Relaxed crystal structures

Li4Pr3Ge4 (Immm), relaxed in r2SCAN:
{"group": "Immm", "cell": {"a": 4.458, "b": 6.879, "c": 14.848}, "sites": [["Li", "8l", 0, 0.31, 0.3287], ["Pr", "2a", 0, 0, 0], ["Pr", "4j", 0.5, 0, 0.368], ["Ge", "4h", 0, 0.1829, 0.5], ["Ge", "4i", 0, 0, 0.213]]}

Tb3Co2Ge4 (C2/m), relaxed in r2SCAN:
{"group": "C2/m", "cell": {"a": 10.646, "b": 4.16, "c": 8.059, "beta": 107.89}, "sites": [["Tb", "2a", 0, 0, 0], ["Tb", "4i", 0.3752, 0, 0.3089], ["Co", "4i", 0.3105, 0, 0.6339], ["Ge", "4i", 0.0981, 0, 0.3999], ["Ge", "4i", 0.2898, 0, 0.9209]]}

Pr3Pd4Ge4 (Immm), relaxed in r2SCAN:
{"group": "Immm", "cell": {"a": 4.316, "b": 7.114, "c": 14.399}, "sites": [["Pr", "2a", 0, 0, 0], ["Pr", "4j", 0.5, 0, 0.3718], ["Pd", "8l", 0, 0.2994, 0.3214], ["Ge", "4h", 0, 0.1872, 0.5], ["Ge", "4i", 0, 0, 0.2158]]}

Tb3Cu2Ge4 (C2/m), relaxed in r2SCAN:
{"group": "C2/m", "cell": {"a": 10.74, "b": 4.153, "c": 8.125, "beta": 102.04}, "sites": [["Tb", "2a", 0, 0, 0], ["Tb", "4i", 0.339, 0, 0.3321], ["Cu", "4i", 0.3889, 0, 0.7154], ["Ge", "4i", 0.0627, 0, 0.3862], ["Ge", "4i", 0.2872, 0, 0.9403]]}

Tb3Co2Ge4 (C2/m), relaxed in r2SCAN:
{"group": "C2/m", "cell": {"a": 10.828, "b": 4.077, "c": 8.156, "beta": 101.73}, "sites": [["Tb", "2a", 0, 0, 0], ["Tb", "4i", 0.3384, 0, 0.3448], ["Co", "4i", 0.3938, 0, 0.722], ["Ge", "4i", 0.0598, 0, 0.3773], ["Ge", "4i", 0.2821, 0, 0.926]]}
